Relaxed structures from a DFT study of the gas-phase ligand exchange TaBr5 + SiH3N(CH3)2 → Ta(N(CH3)2)Br4 + SiH3Br

They can include metastable forms and fragments. Learned potentials proposed many of the starting structures.

A free molecule (4 Br, 2 C, 6 H, 1 N and 1 Ta atoms, singlet), relaxed in ωB97X-D3(BJ):
14
pbc="F F F"
Ta -1.475 0.47 -0.373
Br -3.145 -0.43 1.184
Br -1.959 -1.471 -1.855
Br -1.492 1.911 -2.36
Br -1.405 2.542 1.006
C 0.57 -1.418 0.606
H -0.36 -1.968 0.799
H 1.167 -1.991 -0.123
H 1.128 -1.326 1.553
N 0.282 -0.09 0.072
C 1.446 0.774 -0.096
H 1.873 1.02 0.891
H 1.164 1.711 -0.593
H 2.205 0.263 -0.711

The reactants' complex (5 Br, 2 C, 9 H, 1 N, 1 Si and 1 Ta atoms, singlet), relaxed in ωB97X-D3(BJ):
19
pbc="F F F"
Ta 0.14 1.284 -1.594
Br -0.966 2.912 -0.089
Br 1.228 -0.563 -2.852
Br -2.034 0.359 -2.329
Br 2.377 1.862 -0.715
Br 0.265 2.878 -3.41
C -1.484 -0.396 0.761
H -1.985 0.569 0.908
H -2.023 -0.961 -0.007
H -1.504 -0.961 1.706
N -0.065 -0.174 0.342
C 0.655 0.344 1.547
H 0.422 -0.292 2.415
H 1.736 0.337 1.376
H 0.337 1.372 1.759
Si 0.614 -1.823 0.05
H -0.163 -2.491 -1.009
H 0.391 -2.535 1.338
H 2.062 -1.719 -0.198
